Relaxed structures from a DFT study of SiH4 adsorbed on bare Nb(110)

They can include metastable forms and reference structures, such as a clean host or a free molecule. Learned potentials proposed many of the starting structures, and made any amorphous part.

A slab (H4Nb64Si), relaxed in r2SCAN+rVV10 with the first 32 atoms held:
69
Lattice="11.4108 0 0 -3.8036 10.7582 0 0 0 24" pbc="T T F"
Nb 0.951 1.345 5
Nb 3.804 1.345 5
Nb 6.656 1.345 5
Nb 9.509 1.345 5
Nb 0 4.034 5
Nb 2.853 4.034 5
Nb 5.705 4.034 5
Nb 8.558 4.034 5
Nb -0.951 6.724 5
Nb 1.902 6.724 5
Nb 4.755 6.724 5
Nb 7.607 6.724 5
Nb -1.902 9.413 5
Nb 0.951 9.413 5
Nb 3.804 9.413 5
Nb 6.656 9.413 5
Nb 0 0 7.329
Nb 2.853 0 7.329
Nb 5.705 0 7.329
Nb 8.558 0 7.329
Nb -0.951 2.689 7.329
Nb 1.902 2.689 7.329
Nb 4.755 2.689 7.329
Nb 7.607 2.689 7.329
Nb -1.902 5.379 7.329
Nb 0.951 5.379 7.329
Nb 3.804 5.379 7.329
Nb 6.656 5.379 7.329
Nb -2.853 8.069 7.329
Nb 0 8.069 7.329
Nb 2.853 8.069 7.329
Nb 5.705 8.069 7.329
Nb 0.95 1.342 9.621
Nb 9.514 1.348 9.649
Nb 7.608 6.722 9.632
Nb -1.915 9.403 9.616
Nb 3.821 9.426 9.63
Nb 6.655 9.403 9.625
Nb 3.82 1.34 9.665
Nb 6.661 1.354 9.682
Nb 2.853 4.039 9.711
Nb 5.711 4.013 9.682
Nb 8.561 4.037 9.661
Nb -0.011 4.053 9.683
Nb -0.957 6.73 9.663
Nb 1.883 6.743 9.669
Nb 4.751 6.704 9.662
Nb 0.957 9.423 9.661
Nb 1.816 2.547 11.903
Nb 7.686 2.654 11.898
Nb 10.424 2.711 11.9
Nb 6.702 5.345 11.906
Nb 9.487 5.426 11.908
Nb -0.065 8.128 11.905
Nb 2.829 8.14 11.881
Nb 5.738 8.071 11.884
Nb 8.525 8.08 11.888
Nb -0.92 10.695 11.879
Nb 1.964 10.749 11.905
Nb 4.79 10.73 11.9
Nb 7.6 10.731 11.88
Nb 0.941 5.47 12.014
Nb 3.849 5.454 11.994
Nb 4.702 2.697 12.075
H 3.244 1.57 12.967
H 5.298 4.431 12.989
H 2.422 6.519 12.966
Si 2.61 4.044 13.707
H 2.782 4.045 15.192

A slab (H4Nb64Si), relaxed in r2SCAN+rVV10 with the first 32 atoms held:
69
Lattice="11.4108 0 0 -3.8036 10.7582 0 0 0 24" pbc="T T F"
Nb 0.951 1.345 5
Nb 3.804 1.345 5
Nb 6.656 1.345 5
Nb 9.509 1.345 5
Nb 0 4.034 5
Nb 2.853 4.034 5
Nb 5.705 4.034 5
Nb 8.558 4.034 5
Nb -0.951 6.724 5
Nb 1.902 6.724 5
Nb 4.755 6.724 5
Nb 7.607 6.724 5
Nb -1.902 9.413 5
Nb 0.951 9.413 5
Nb 3.804 9.413 5
Nb 6.656 9.413 5
Nb 0 0 7.329
Nb 2.853 0 7.329
Nb 5.705 0 7.329
Nb 8.558 0 7.329
Nb -0.951 2.689 7.329
Nb 1.902 2.689 7.329
Nb 4.755 2.689 7.329
Nb 7.607 2.689 7.329
Nb -1.902 5.379 7.329
Nb 0.951 5.379 7.329
Nb 3.804 5.379 7.329
Nb 6.656 5.379 7.329
Nb -2.853 8.069 7.329
Nb 0 8.069 7.329
Nb 2.853 8.069 7.329
Nb 5.705 8.069 7.329
Nb 0.94 1.325 9.617
Nb 9.521 1.348 9.626
Nb -0.003 4.036 9.643
Nb 2.844 4.016 9.627
Nb -1.9 9.422 9.626
Nb 3.799 1.343 9.651
Nb 6.673 1.352 9.656
Nb 5.722 4.029 9.69
Nb 8.57 4.041 9.672
Nb -0.952 6.745 9.653
Nb 1.892 6.734 9.688
Nb 4.763 6.726 9.682
Nb 7.622 6.708 9.667
Nb 0.952 9.427 9.674
Nb 3.782 9.417 9.675
Nb 6.648 9.398 9.66
Nb 0.02 0.013 11.891
Nb 2.8 0.008 11.896
Nb 8.539 0.033 11.897
Nb 5.656 0.071 11.899
Nb -0.934 2.648 11.888
Nb 4.83 2.62 11.898
Nb 1.884 2.665 11.917
Nb 7.693 2.689 11.91
Nb 3.694 5.178 11.894
Nb -1.831 5.363 11.908
Nb 0.869 5.425 11.893
Nb -2.806 8.06 11.902
Nb -0.027 8.146 11.915
Nb 6.696 5.401 12.017
Nb 2.866 8.099 12.017
Nb 5.739 8.106 11.976
H 2.233 4.347 12.979
H 7.199 7.128 12.98
H 4.326 9.157 12.976
Si 4.651 6.546 13.692
H 4.743 6.703 15.177

A slab (H4Nb64Si), relaxed in r2SCAN+rVV10 with the first 32 atoms held:
69
Lattice="11.4108 0 0 -3.8036 10.7582 0 0 0 24" pbc="T T F"
Nb 0.951 1.345 5
Nb 3.804 1.345 5
Nb 6.656 1.345 5
Nb 9.509 1.345 5
Nb 0 4.034 5
Nb 2.853 4.034 5
Nb 5.705 4.034 5
Nb 8.558 4.034 5
Nb -0.951 6.724 5
Nb 1.902 6.724 5
Nb 4.755 6.724 5
Nb 7.607 6.724 5
Nb -1.902 9.413 5
Nb 0.951 9.413 5
Nb 3.804 9.413 5
Nb 6.656 9.413 5
Nb 0 0 7.329
Nb 2.853 0 7.329
Nb 5.705 0 7.329
Nb 8.558 0 7.329
Nb -0.951 2.689 7.329
Nb 1.902 2.689 7.329
Nb 4.755 2.689 7.329
Nb 7.607 2.689 7.329
Nb -1.902 5.379 7.329
Nb 0.951 5.379 7.329
Nb 3.804 5.379 7.329
Nb 6.656 5.379 7.329
Nb -2.853 8.069 7.329
Nb 0 8.069 7.329
Nb 2.853 8.069 7.329
Nb 5.705 8.069 7.329
Nb 3.787 1.332 9.63
Nb 0.952 1.355 9.625
Nb 9.522 1.355 9.616
Nb -0.001 4.036 9.632
Nb -1.907 9.411 9.649
Nb 6.657 9.416 9.622
Nb 6.65 1.335 9.661
Nb 5.725 4.014 9.668
Nb 8.564 4.028 9.663
Nb 2.856 4.054 9.662
Nb -0.954 6.721 9.661
Nb 1.896 6.744 9.682
Nb 4.754 6.719 9.711
Nb 7.619 6.705 9.683
Nb 0.946 9.405 9.682
Nb 3.788 9.418 9.666
Nb 0.007 0.027 11.88
Nb 2.817 0.028 11.901
Nb 5.643 0.009 11.905
Nb 8.528 0.063 11.879
Nb 4.779 2.618 11.881
Nb 7.673 2.629 11.905
Nb -0.917 2.677 11.888
Nb 1.87 2.687 11.884
Nb -1.878 5.331 11.908
Nb 0.907 5.412 11.907
Nb -2.816 8.046 11.9
Nb -0.078 8.104 11.898
Nb 5.791 8.21 11.904
Nb 3.758 5.304 11.993
Nb 6.666 5.289 12.013
Nb 2.906 8.06 12.075
H 5.186 4.24 12.966
H 2.31 6.326 12.991
H 4.363 9.189 12.966
Si 4.997 6.712 13.708
H 4.823 6.709 15.192

A slab (H4Nb64Si), relaxed in r2SCAN+rVV10 with the first 32 atoms held:
69
Lattice="11.4108 0 0 -3.8036 10.7582 0 0 0 24" pbc="T T F"
Nb 0.95 1.34 5
Nb 3.8 1.34 5
Nb 6.66 1.34 5
Nb 9.51 1.34 5
Nb 0 4.03 5
Nb 2.85 4.03 5
Nb 5.7 4.03 5
Nb 8.56 4.03 5
Nb -0.95 6.72 5
Nb 1.9 6.72 5
Nb 4.76 6.72 5
Nb 7.61 6.72 5
Nb -1.9 9.41 5
Nb 0.95 9.41 5
Nb 3.8 9.41 5
Nb 6.66 9.41 5
Nb 0 0 7.33
Nb 2.85 0 7.33
Nb 5.7 0 7.33
Nb 8.56 0 7.33
Nb -0.95 2.69 7.33
Nb 1.9 2.69 7.33
Nb 4.76 2.69 7.33
Nb 7.61 2.69 7.33
Nb -1.9 5.38 7.33
Nb 0.95 5.38 7.33
Nb 3.8 5.38 7.33
Nb 6.66 5.38 7.33
Nb -2.85 8.07 7.33
Nb 0 8.07 7.33
Nb 2.85 8.07 7.33
Nb 5.7 8.07 7.33
Nb 9.494 1.335 9.631
Nb 3.818 1.359 9.615
Nb 6.659 1.358 9.626
Nb 5.707 4.04 9.632
Nb 0.953 9.42 9.623
Nb 0.946 1.339 9.662
Nb 0.021 4.018 9.67
Nb 2.86 4.031 9.664
Nb 8.564 4.058 9.663
Nb -0.949 6.723 9.712
Nb 1.914 6.708 9.684
Nb 4.752 6.724 9.662
Nb 7.603 6.748 9.683
Nb -1.916 9.422 9.668
Nb 3.799 9.414 9.65
Nb 6.652 9.408 9.683
Nb 5.715 0.032 11.881
Nb 8.524 0.033 11.901
Nb 11.351 0.013 11.906
Nb 2.824 0.068 11.88
Nb -0.925 2.622 11.883
Nb 1.972 2.635 11.906
Nb 4.791 2.681 11.889
Nb 7.578 2.691 11.885
Nb 3.83 5.336 11.908
Nb 6.616 5.417 11.907
Nb 2.891 8.05 11.901
Nb 5.63 8.108 11.898
Nb 0.088 8.216 11.905
Nb 0.964 5.293 12.014
Nb 9.466 5.309 11.994
Nb -2.798 8.066 12.076
H -0.517 4.245 12.965
H 8.02 6.329 12.99
H -1.339 9.194 12.97
Si -0.707 6.719 13.708
H -0.883 6.717 15.192

A slab (H4Nb64Si), relaxed in rev-vdW-DF2 with the first 32 atoms held:
69
Lattice="11.4062 0 0 -3.8021 10.7539 0 0 0 23.9904" pbc="T T F"
Nb 0.951 1.345 4.998
Nb 3.803 1.345 4.998
Nb 6.653 1.345 4.998
Nb 9.505 1.345 4.998
Nb 0 4.032 4.998
Nb 2.852 4.032 4.998
Nb 5.703 4.032 4.998
Nb 8.555 4.032 4.998
Nb -0.951 6.721 4.998
Nb 1.901 6.721 4.998
Nb 4.753 6.721 4.998
Nb 7.604 6.721 4.998
Nb -1.901 9.409 4.998
Nb 0.951 9.409 4.998
Nb 3.803 9.409 4.998
Nb 6.653 9.409 4.998
Nb 0 0 7.326
Nb 2.852 0 7.326
Nb 5.703 0 7.326
Nb 8.555 0 7.326
Nb -0.951 2.688 7.326
Nb 1.901 2.688 7.326
Nb 4.753 2.688 7.326
Nb 7.604 2.688 7.326
Nb -1.901 5.377 7.326
Nb 0.951 5.377 7.326
Nb 3.803 5.377 7.326
Nb 6.653 5.377 7.326
Nb -2.852 8.066 7.326
Nb 0 8.066 7.326
Nb 2.852 8.066 7.326
Nb 5.703 8.066 7.326
Nb 0.94 1.325 9.623
Nb 9.515 1.349 9.632
Nb -0.004 4.035 9.65
Nb 2.843 4.015 9.63
Nb -1.898 9.418 9.632
Nb 3.799 1.343 9.656
Nb 6.668 1.351 9.661
Nb 5.718 4.029 9.69
Nb 8.563 4.039 9.676
Nb -0.953 6.741 9.658
Nb 1.891 6.731 9.689
Nb 4.762 6.725 9.688
Nb 7.617 6.706 9.674
Nb 0.954 9.42 9.678
Nb 3.781 9.412 9.68
Nb 6.646 9.396 9.664
Nb 0.015 0.01 11.895
Nb 2.804 0.008 11.897
Nb 8.532 0.037 11.902
Nb 5.66 0.059 11.904
Nb -0.931 2.65 11.891
Nb 4.821 2.629 11.903
Nb 1.89 2.665 11.918
Nb 7.674 2.693 11.914
Nb 3.7 5.191 11.9
Nb -1.843 5.363 11.911
Nb 0.872 5.422 11.897
Nb -2.804 8.059 11.907
Nb -0.02 8.132 11.92
Nb 6.691 5.394 12.019
Nb 2.858 8.093 12.018
Nb 5.735 8.104 11.977
H 2.238 4.354 12.989
H 7.189 7.128 12.989
H 4.325 9.15 12.983
Si 4.65 6.552 13.717
H 4.741 6.713 15.21

A slab (H4Nb64Si), relaxed in vdW-DF2 with the first 32 atoms held:
69
Lattice="11.7131 0 0 -3.9044 11.0433 0 0 0 24.636" pbc="T T F"
Nb 0.976 1.381 5.133
Nb 3.905 1.381 5.133
Nb 6.832 1.381 5.133
Nb 9.761 1.381 5.133
Nb 0 4.141 5.133
Nb 2.929 4.141 5.133
Nb 5.856 4.141 5.133
Nb 8.785 4.141 5.133
Nb -0.976 6.902 5.133
Nb 1.952 6.902 5.133
Nb 4.881 6.902 5.133
Nb 7.809 6.902 5.133
Nb -1.952 9.662 5.133
Nb 0.976 9.662 5.133
Nb 3.905 9.662 5.133
Nb 6.832 9.662 5.133
Nb 0 0 7.523
Nb 2.929 0 7.523
Nb 5.856 0 7.523
Nb 8.785 0 7.523
Nb -0.976 2.76 7.523
Nb 1.952 2.76 7.523
Nb 4.881 2.76 7.523
Nb 7.809 2.76 7.523
Nb -1.952 5.521 7.523
Nb 0.976 5.521 7.523
Nb 3.905 5.521 7.523
Nb 6.832 5.521 7.523
Nb -2.929 8.283 7.523
Nb 0 8.283 7.523
Nb 2.929 8.283 7.523
Nb 5.856 8.283 7.523
Nb 0.968 1.363 9.882
Nb 3.901 1.378 9.912
Nb 6.848 1.389 9.918
Nb 9.77 1.386 9.887
Nb -0.005 4.144 9.906
Nb 2.92 4.122 9.882
Nb 5.868 4.141 9.948
Nb 8.79 4.15 9.931
Nb -0.978 6.922 9.915
Nb 1.946 6.91 9.947
Nb 7.818 6.89 9.929
Nb 6.825 9.648 9.922
Nb -1.948 9.671 9.887
Nb 0.981 9.67 9.931
Nb 3.887 9.664 9.933
Nb 4.89 6.905 9.95
Nb 0.02 0.012 12.197
Nb 2.881 0.006 12.202
Nb 8.761 0.034 12.207
Nb 5.814 0.052 12.205
Nb 1.948 2.744 12.229
Nb 4.953 2.701 12.205
Nb 10.747 2.719 12.193
Nb 7.874 2.773 12.221
Nb 3.793 5.325 12.234
Nb -1.894 5.506 12.213
Nb 0.892 5.574 12.2
Nb -2.885 8.277 12.214
Nb -0.01 8.345 12.226
Nb 6.865 5.548 12.331
Nb 2.947 8.313 12.326
Nb 5.886 8.313 12.307
H 2.269 4.478 13.293
H 7.4 7.327 13.28
H 4.449 9.41 13.272
Si 4.771 6.709 14.065
H 4.873 6.874 15.548

A slab (H4Nb64Si), relaxed in RPBE with the first 32 atoms held:
69
Lattice="11.5317 0 0 -3.8439 10.8722 0 0 0 24.2544" pbc="T T F"
Nb 0.961 1.359 5.053
Nb 3.844 1.359 5.053
Nb 6.727 1.359 5.053
Nb 9.61 1.359 5.053
Nb 0 4.077 5.053
Nb 2.883 4.077 5.053
Nb 5.766 4.077 5.053
Nb 8.649 4.077 5.053
Nb -0.961 6.795 5.053
Nb 1.922 6.795 5.053
Nb 4.805 6.795 5.053
Nb 7.688 6.795 5.053
Nb -1.922 9.513 5.053
Nb 0.961 9.513 5.053
Nb 3.844 9.513 5.053
Nb 6.727 9.513 5.053
Nb 0 0 7.407
Nb 2.883 0 7.407
Nb 5.766 0 7.407
Nb 8.649 0 7.407
Nb -0.961 2.717 7.407
Nb 1.922 2.717 7.407
Nb 4.805 2.717 7.407
Nb 7.688 2.717 7.407
Nb -1.922 5.436 7.407
Nb 0.961 5.436 7.407
Nb 3.844 5.436 7.407
Nb 6.727 5.436 7.407
Nb -2.883 8.155 7.407
Nb 0 8.155 7.407
Nb 2.883 8.155 7.407
Nb 5.766 8.155 7.407
Nb 0.951 1.342 9.724
Nb 9.619 1.364 9.734
Nb 2.875 4.059 9.728
Nb -1.918 9.521 9.734
Nb 3.841 1.357 9.758
Nb 6.741 1.366 9.765
Nb -0.004 4.079 9.751
Nb 5.778 4.076 9.793
Nb 8.656 4.085 9.779
Nb -0.962 6.814 9.762
Nb 1.916 6.803 9.792
Nb 4.814 6.799 9.786
Nb 7.699 6.783 9.774
Nb 0.965 9.522 9.78
Nb 3.827 9.515 9.779
Nb 6.721 9.501 9.763
Nb 0.02 0.017 12.003
Nb 2.835 0.005 12.008
Nb 8.625 0.028 12.014
Nb 5.721 0.059 12.013
Nb 1.912 2.7 12.032
Nb 4.876 2.661 12.015
Nb 7.757 2.726 12.021
Nb 10.582 2.679 12.002
Nb 3.734 5.243 12.023
Nb -1.861 5.42 12.02
Nb 0.891 5.478 12.01
Nb -2.842 8.142 12.02
Nb -0.017 8.218 12.025
Nb 6.752 5.472 12.142
Nb 2.913 8.179 12.141
Nb 5.801 8.193 12.103
H 2.257 4.397 13.106
H 7.268 7.214 13.107
H 4.384 9.251 13.102
Si 4.703 6.622 13.838
H 4.79 6.772 15.338
